Relaxed point defects in TlDyS2 (R-3m)

Each is one defect in a periodic cell, named by the atoms that it adds and removes. Nearby atoms may have rearranged, and its site needn't be the most stable one. Unless it was free, the lattice is the bulk crystal's, which may come from another functional.

Cl in place of one S atom (ClDy23S45Tl23, charge +1), relaxed in r2SCAN+rVV10:
92
Lattice="-11.951 2.3 -7.4581 -9.9592 -10.3499 0 -11.951 4.6 7.4581" pbc="T T T"
S -23.886 -6.906 -5.192
S -19.932 -6.906 -5.192
S -21.911 -3.414 -5.227
S -17.928 -3.449 -5.191
S -13.944 -3.444 -5.193
S -15.961 -0.013 -5.218
S -11.951 0.021 -5.189
Dy -21.906 -5.649 -3.798
Dy -14.025 1.104 -3.793
Dy -9.874 1.106 -3.797
Dy -15.923 -9.191 -3.706
Dy -25.888 -5.751 -3.712
Dy -17.933 -5.751 -3.706
Dy -13.941 -5.742 -3.713
Dy -23.912 -2.29 -3.707
Dy -19.907 -2.286 -3.702
Dy -15.938 -2.315 -3.699
Dy -11.952 -2.291 -3.703
Dy -17.939 1.156 -3.702
Cl -11.948 2.307 -2.29
S -17.942 -8.063 -2.236
S -13.943 -8.047 -2.221
S -27.879 -4.597 -2.224
S -23.88 -4.606 -2.243
S -19.94 -4.612 -2.233
S -15.937 -4.604 -2.215
S -11.949 -4.593 -2.218
S -25.898 -1.154 -2.227
S -21.914 -1.152 -2.221
S -17.925 -1.149 -2.213
S -13.94 -1.12 -2.232
S -9.956 -1.117 -2.237
S -5.976 -1.146 -2.222
S -19.914 2.3 -2.207
S -15.906 2.294 -2.234
Tl -9.961 -10.346 0.003
Tl -15.927 -6.906 0.018
Tl -11.958 -6.892 -0.003
Tl -7.949 -6.897 -0.004
Tl -13.952 -3.454 0.008
Tl -5.999 -3.459 0.008
Tl -29.86 -3.434 -0.003
Tl -25.892 -3.435 0.015
Tl -21.913 -3.445 0.008
Tl -17.933 -3.437 0.014
Tl -9.948 -3.427 -0.016
Tl -27.885 0.002 0.032
Tl -23.902 -0.004 0.034
Tl -19.924 -0.003 0.034
Tl -15.933 0.001 0.009
Tl -7.963 0.002 0.013
Tl -3.997 0.011 0.005
Tl -25.895 3.436 0.004
Tl -21.919 3.441 0.004
Tl -17.913 3.431 -0.009
Tl -19.873 -6.875 0.179
Tl -11.953 -0.047 0.182
Tl -13.986 3.486 0.182
S -19.891 4.588 2.233
S -21.911 -5.757 2.275
S -17.942 -5.759 2.253
S -13.944 -5.747 2.255
S -27.886 -2.299 2.264
S -23.906 -2.304 2.263
S -19.924 -2.303 2.261
S -15.935 -2.299 2.255
S -11.955 -2.282 2.253
S -7.972 -2.293 2.269
S -21.915 1.157 2.262
S -17.926 1.152 2.26
S -13.94 1.156 2.274
S -9.965 1.152 2.277
S -5.98 1.15 2.268
S -15.923 4.593 2.257
Dy -15.933 -4.598 3.739
Dy -17.927 -1.153 3.738
Dy -21.915 -1.145 3.742
Dy -19.915 2.285 3.748
Dy -23.897 -4.592 3.764
Dy -19.919 -4.59 3.763
Dy -9.957 -1.155 3.766
Dy -13.956 -1.15 3.761
Dy -15.944 2.294 3.765
Dy -11.95 2.299 3.787
Dy -7.96 2.297 3.765
S -21.908 -3.44 5.243
S -17.92 -3.45 5.23
S -19.919 -0.002 5.234
S -15.943 -0.004 5.244
S -11.955 -0.009 5.246
S -13.951 3.453 5.246
S -9.95 3.455 5.247

Cl in place of one S atom (ClDy12S23Tl12, charge +1), relaxed in HSE06:
48
Lattice="-7.9674 2.3 -7.4581 -1.9918 -8.0499 -7.4581 -9.9592 1.15 7.4581" pbc="T T T"
Dy -9.956 -3.354 -11.283
Cl -9.956 -5.748 -9.787
S -6.001 -5.756 -9.729
S -11.927 -2.309 -9.726
S -7.984 -2.32 -9.728
Tl -15.935 -4.599 -7.491
Tl -9.952 -1.161 -7.502
Tl -11.995 -4.572 -7.282
Tl -7.92 -4.571 -7.282
S -7.966 -6.896 -5.202
S -3.968 -6.907 -5.211
S -17.936 -3.457 -5.223
S -13.929 -3.454 -5.225
S -9.956 -3.452 -5.203
S -5.989 -3.457 -5.217
S -11.975 -0.014 -5.239
S -7.966 0.016 -5.211
Dy -10.042 1.101 -3.824
Dy -5.892 1.103 -3.824
Dy -13.938 -5.75 -3.719
Dy -5.961 -5.758 -3.721
Dy -9.95 -5.745 -3.704
Dy -15.943 -2.306 -3.741
Dy -11.952 -2.305 -3.718
Dy -7.967 -2.285 -3.72
Dy -3.988 -2.303 -3.732
Dy -13.947 1.15 -3.718
S -13.953 -1.158 -2.252
S -1.999 -1.155 -2.251
S -9.958 -1.122 -2.26
S -5.971 -1.127 -2.267
S -11.925 2.286 -2.26
S -11.957 -4.597 -2.238
S -7.957 -4.595 -2.242
S -15.934 2.292 -2.239
Tl -11.932 0.009 -0.068
Tl -13.95 -3.452 -0.033
Tl -5.977 -3.451 -0.04
Tl -9.957 -3.449 -0.035
Tl -15.938 -0.005 -0.033
Tl -3.99 0.011 -0.043
Tl -0.009 -0.005 -0.012
Tl -7.963 -0.048 0.18
S -11.947 -2.27 2.213
S -7.963 -2.286 2.234
S -13.914 1.138 2.213
S -9.95 1.155 2.255
Dy -9.956 -1.147 3.738

Cl in place of one S atom (ClDy12S23Tl12, atomic moments summing to 0.4 μB), relaxed in HSE06:
48
Lattice="-7.9674 2.3 -7.4581 -1.9918 -8.0499 -7.4581 -9.9592 1.15 7.4581" pbc="T T T"
Dy -9.953 -3.34 -11.346
Cl -9.939 -5.735 -9.912
S -11.886 -2.302 -9.768
S -6.03 -5.791 -9.714
S -8.032 -2.326 -9.715
Tl -15.852 -4.593 -7.481
Tl -4.047 -4.61 -7.49
Tl -9.998 -1.18 -7.501
Tl -6.012 -1.207 -7.491
Tl -11.931 -4.569 -7.348
Tl -8.02 -4.633 -7.315
S -7.948 -6.908 -5.17
S -3.986 -6.906 -5.231
S -5.986 -3.456 -5.17
S -17.901 -3.437 -5.24
S -9.956 -3.429 -5.174
S -11.995 -0.025 -5.236
S -7.973 0.003 -5.23
S -13.956 -3.453 -5.128
Dy -10.049 1.099 -3.854
Dy -5.879 1.1 -3.884
Dy -13.934 -5.753 -3.692
Dy -5.955 -5.755 -3.702
Dy -9.959 -5.75 -3.728
Dy -15.951 -2.309 -3.672
Dy -11.962 -2.307 -3.702
Dy -7.962 -2.28 -3.702
Dy -3.978 -2.297 -3.739
Dy -13.953 1.144 -3.699
S -7.97 -4.602 -2.25
S -9.96 -1.099 -2.271
S -5.945 -1.094 -2.309
S -11.905 2.275 -2.267
S -11.944 -4.596 -2.227
S -2.004 -1.157 -2.221
S -13.938 -1.149 -2.205
S -15.93 2.306 -2.227
Tl -11.895 0.029 -0.056
Tl -11.925 -6.886 -0.03
Tl -6.041 -3.494 -0.027
Tl -9.9 -3.379 -0.02
Tl -4.036 -0.022 -0.044
Tl -7.93 -0.002 0.103
S -11.935 -2.238 2.19
S -13.882 1.133 2.193
S -7.973 -2.309 2.333
S -9.971 1.143 2.287
Dy -9.957 -1.142 3.765

One interstitial H atom (Dy12HS24Tl12, charge +1), loosely relaxed in r2SCAN+rVV10:
49
Lattice="-7.9674 2.3 -7.4581 -1.9918 -8.0499 -7.4581 -9.9592 1.15 7.4581" pbc="T T T"
Dy -9.954 -3.33 -11.265
S -9.964 -5.751 -9.837
S -5.985 -5.76 -9.702
S -11.939 -2.297 -9.703
S -7.979 -2.3 -9.7
H -9.91 -5.777 -8.491
Tl -15.954 -4.594 -7.486
Tl -9.953 -1.156 -7.49
Tl -7.98 2.293 -7.438
Tl -12.065 -4.53 -7.266
Tl -7.844 -4.523 -7.245
S -7.967 -6.898 -5.215
S -3.96 -6.91 -5.2
S -17.941 -3.455 -5.216
S -13.945 -3.456 -5.217
S -5.976 -3.45 -5.215
S -9.957 -3.449 -5.215
S -12.006 -0.03 -5.245
S -7.967 0.021 -5.206
Dy -10.068 1.086 -3.809
Dy -5.876 1.097 -3.812
Dy -13.929 -5.756 -3.71
Dy -5.963 -5.76 -3.713
Dy -9.949 -5.743 -3.707
Dy -15.951 -2.31 -3.717
Dy -11.96 -2.309 -3.709
Dy -7.97 -2.284 -3.712
Dy -3.977 -2.294 -3.722
Dy -13.955 1.148 -3.707
S -11.95 -4.601 -2.222
S -7.96 -4.597 -2.231
S -13.957 -1.158 -2.226
S -1.997 -1.152 -2.224
S -9.967 -1.141 -2.241
S -5.968 -1.136 -2.246
S -15.936 2.302 -2.221
S -11.947 2.288 -2.241
Tl -13.93 -3.454 -0.026
Tl -9.964 -3.47 -0.031
Tl -5.985 -3.454 -0.046
Tl -15.931 0.016 -0.026
Tl -11.928 0.014 -0.049
Tl -3.987 0.012 -0.034
Tl -7.969 -0.146 0.212
S -7.974 -2.298 2.245
S -11.941 -2.245 2.208
S -13.891 1.133 2.206
S -9.94 1.161 2.24
Dy -9.958 -1.132 3.751

One interstitial H atom (Dy12HS24Tl12, charge -1), loosely relaxed in r2SCAN+rVV10:
49
Lattice="-7.9674 2.3 -7.4581 -1.9918 -8.0499 -7.4581 -9.9592 1.15 7.4581" pbc="T T T"
Dy -9.952 -3.426 -11.204
S -6.024 -5.78 -9.7
S -11.963 -2.309 -9.733
S -7.953 -2.264 -9.71
S -9.952 -5.571 -9.59
Tl -15.951 -4.614 -7.469
Tl -11.963 -4.551 -7.462
Tl -4.007 -4.617 -7.464
Tl -13.907 -1.188 -7.461
Tl -9.986 -1.17 -7.475
Tl -7.933 -4.532 -7.434
S -7.963 -0.002 -5.551
S -7.954 -6.896 -5.251
S -3.951 -6.944 -5.18
S -17.951 -3.517 -5.179
S -13.988 -3.479 -5.23
S -9.923 -3.403 -5.194
S -5.99 -3.402 -5.184
S -11.888 0.006 -5.192
Dy -11.973 -2.316 -3.754
Dy -13.981 -5.766 -3.737
Dy -9.941 -5.718 -3.747
Dy -5.969 -5.746 -3.741
Dy -15.964 -2.328 -3.737
Dy -3.956 -2.31 -3.746
Dy -7.969 -2.097 -3.652
Dy -9.78 1.039 -3.652
Dy -13.905 1.145 -3.747
Dy -6.157 1.04 -3.64
H -7.974 0.011 -3.056
S -11.971 -4.613 -2.278
S -7.959 -4.556 -2.252
S -13.961 -1.166 -2.278
S -1.951 -1.161 -2.251
S -15.912 2.31 -2.267
S -11.902 2.279 -2.257
S -10.127 -1.251 -2.124
S -5.814 -1.239 -2.13
Tl -11.941 -6.864 -0.014
Tl -9.969 -3.536 -0.001
Tl -15.895 -0.012 -0.017
Tl -12.028 0.029 -0.004
Tl -7.966 -0.001 -0.041
Tl -3.904 -0.011 0.022
S -11.917 -2.283 2.193
S -7.945 -2.307 2.205
S -9.952 1.171 2.205
S -14.011 1.157 2.278
Dy -9.93 -1.135 3.695

One interstitial H atom (Dy12HS24Tl12, atomic moments summing to 0.5 μB), relaxed in r2SCAN+rVV10:
49
Lattice="-7.9674 2.3 -7.4581 -1.9918 -8.0499 -7.4581 -9.9592 1.15 7.4581" pbc="T T T"
Tl -9.953 -5.744 -14.907
Dy -9.956 -3.402 -11.284
S -9.958 -5.749 -9.88
S -6.007 -5.769 -9.703
S -11.932 -2.307 -9.724
S -7.998 -2.319 -9.703
H -9.986 -5.787 -8.361
Tl -15.88 -4.597 -7.473
Tl -4.023 -4.593 -7.474
Tl -9.973 -1.182 -7.495
Tl -5.988 -1.187 -7.474
Tl -11.931 -4.588 -7.302
Tl -7.985 -4.606 -7.306
S -3.999 -6.89 -5.267
S -17.901 -3.433 -5.269
S -7.966 -0.02 -5.269
S -7.969 -6.905 -5.188
S -13.941 -3.451 -5.175
S -5.977 -3.454 -5.194
S -9.963 -3.449 -5.191
S -11.99 -0.022 -5.247
Dy -10 1.127 -3.828
Dy -5.934 1.131 -3.83
Dy -13.946 -5.751 -3.695
Dy -5.959 -5.759 -3.713
Dy -9.953 -5.746 -3.695
Dy -15.948 -2.309 -3.706
Dy -11.951 -2.292 -3.702
Dy -7.967 -2.283 -3.715
Dy -3.976 -2.297 -3.727
Dy -13.935 1.145 -3.698
S -9.956 -1.115 -2.257
S -5.971 -1.128 -2.27
S -11.918 2.284 -2.252
S -11.951 -4.593 -2.212
S -7.958 -4.596 -2.227
S -13.943 -1.152 -2.212
S -2.004 -1.156 -2.204
S -15.93 2.296 -2.211
Tl -5.986 -3.45 -0.022
Tl -9.927 -3.399 -0.02
Tl -11.91 0.022 -0.034
Tl -4.025 0.007 -0.035
Tl -7.95 0.008 0.158
S -11.94 -2.261 2.208
S -13.902 1.138 2.209
S -7.968 -2.298 2.288
S -9.956 1.15 2.282
Dy -9.963 -1.153 3.764

One interstitial H atom (Dy12HS24Tl12, charge +1), loosely relaxed in HSE06:
49
Lattice="-7.9674 2.3 -7.4581 -1.9918 -8.0499 -7.4581 -9.9592 1.15 7.4581" pbc="T T T"
Dy -9.956 -3.323 -11.265
S -9.964 -5.751 -9.86
S -5.983 -5.762 -9.713
S -11.938 -2.295 -9.712
S -7.979 -2.298 -9.711
H -9.911 -5.772 -8.52
Tl -15.955 -4.594 -7.486
Tl -9.953 -1.156 -7.493
Tl -7.98 2.293 -7.437
Tl -12.067 -4.529 -7.253
Tl -7.843 -4.523 -7.233
S -7.963 -6.899 -5.2
S -3.957 -6.914 -5.189
S -17.945 -3.458 -5.201
S -13.947 -3.453 -5.205
S -5.978 -3.45 -5.201
S -9.956 -3.446 -5.2
S -12.007 -0.031 -5.236
S -7.968 0.026 -5.194
Dy -10.074 1.082 -3.809
Dy -5.87 1.091 -3.811
Dy -13.929 -5.752 -3.71
Dy -5.957 -5.761 -3.712
Dy -9.949 -5.743 -3.709
Dy -15.955 -2.312 -3.715
Dy -11.962 -2.309 -3.709
Dy -7.968 -2.279 -3.711
Dy -3.978 -2.295 -3.718
Dy -13.955 1.146 -3.707
S -9.97 -1.143 -2.252
S -5.965 -1.138 -2.254
S -11.95 2.288 -2.252
S -11.95 -4.601 -2.233
S -7.958 -4.595 -2.245
S -13.96 -1.16 -2.239
S -1.995 -1.15 -2.239
S -15.935 2.303 -2.232
Tl -11.928 0.015 -0.054
Tl -13.93 -3.454 -0.027
Tl -9.965 -3.471 -0.031
Tl -5.983 -3.454 -0.048
Tl -15.931 0.016 -0.027
Tl -3.987 0.012 -0.037
Tl -7.969 -0.146 0.224
S -11.942 -2.24 2.219
S -13.888 1.129 2.217
S -7.973 -2.301 2.256
S -9.944 1.16 2.255
Dy -9.955 -1.134 3.751

One interstitial H atom (Dy12HS24Tl12, atomic moments summing to 0.4 μB), relaxed in HSE06:
49
Lattice="-7.9674 2.3 -7.4581 -1.9918 -8.0499 -7.4581 -9.9592 1.15 7.4581" pbc="T T T"
Dy -9.956 -3.386 -11.287
S -9.956 -5.748 -9.9
S -6.004 -5.767 -9.713
S -11.932 -2.307 -9.734
S -7.995 -2.316 -9.713
H -10.006 -5.797 -8.422
Tl -19.911 -4.594 -7.454
Tl -15.88 -4.594 -7.468
Tl -4.022 -4.595 -7.469
Tl -9.972 -1.18 -7.499
Tl -5.989 -1.186 -7.468
Tl -11.931 -4.591 -7.29
Tl -7.991 -4.61 -7.296
S -7.967 -6.905 -5.175
S -3.994 -6.893 -5.248
S -5.971 -3.45 -5.185
S -17.907 -3.437 -5.248
S -13.95 -3.45 -5.161
S -9.964 -3.449 -5.177
S -11.994 -0.025 -5.235
S -7.966 -0.013 -5.25
Dy -10.01 1.121 -3.831
Dy -5.919 1.122 -3.832
Dy -5.959 -5.753 -3.716
Dy -13.943 -5.748 -3.695
Dy -9.955 -5.748 -3.693
Dy -15.948 -2.308 -3.704
Dy -11.956 -2.297 -3.702
Dy -7.962 -2.285 -3.719
Dy -3.976 -2.296 -3.726
Dy -13.941 1.144 -3.699
S -9.953 -1.118 -2.271
S -5.972 -1.129 -2.279
S -11.919 2.288 -2.268
S -11.951 -4.593 -2.217
S -7.956 -4.593 -2.236
S -13.943 -1.152 -2.222
S -2.001 -1.154 -2.219
S -15.929 2.296 -2.216
Tl -5.985 -3.45 -0.017
Tl -9.925 -3.401 -0.012
Tl -11.91 0.023 -0.039
Tl -4.02 0.007 -0.039
Tl -7.951 0.008 0.171
S -11.939 -2.251 2.217
S -13.893 1.136 2.216
S -7.969 -2.307 2.301
S -9.96 1.15 2.293
Dy -9.958 -1.151 3.763

One interstitial H atom (Dy12HS24Tl12, charge -1), relaxed in HSE06:
49
Lattice="-7.9674 2.3 -7.4581 -1.9918 -8.0499 -7.4581 -9.9592 1.15 7.4581" pbc="T T T"
Dy -9.953 -3.433 -11.204
S -6.023 -5.781 -9.703
S -11.957 -2.306 -9.745
S -7.953 -2.266 -9.725
S -9.95 -5.581 -9.603
Tl -15.953 -4.614 -7.464
Tl -11.959 -4.555 -7.468
Tl -4.006 -4.613 -7.469
Tl -13.909 -1.184 -7.469
Tl -9.976 -1.164 -7.471
Tl -7.937 -4.534 -7.433
S -7.967 0 -5.525
S -7.954 -6.895 -5.236
S -3.951 -6.937 -5.179
S -17.954 -3.512 -5.173
S -13.985 -3.476 -5.221
S -9.924 -3.398 -5.182
S -5.99 -3.405 -5.178
S -11.887 -0.001 -5.184
Dy -13.985 -5.763 -3.737
Dy -9.941 -5.714 -3.749
Dy -5.964 -5.746 -3.741
Dy -15.966 -2.334 -3.736
Dy -11.973 -2.315 -3.749
Dy -3.964 -2.307 -3.745
Dy -7.963 -2.105 -3.654
Dy -13.899 1.143 -3.749
Dy -9.79 1.053 -3.655
Dy -6.149 1.046 -3.644
H -7.974 -0.014 -3.039
S -11.972 -4.617 -2.289
S -7.959 -4.558 -2.263
S -13.966 -1.164 -2.289
S -1.953 -1.16 -2.268
S -15.908 2.312 -2.285
S -11.909 2.282 -2.262
S -10.116 -1.243 -2.145
S -5.821 -1.231 -2.142
Tl -11.942 -6.875 -0.009
Tl -9.969 -3.525 -0.009
Tl -15.907 -0.008 -0.007
Tl -12.019 0.024 -0.011
Tl -7.968 -0.002 -0.028
Tl -3.907 -0.015 0.024
S -11.921 -2.284 2.208
S -7.943 -2.31 2.219
S -9.954 1.172 2.22
S -14.008 1.154 2.285
Dy -9.93 -1.136 3.694
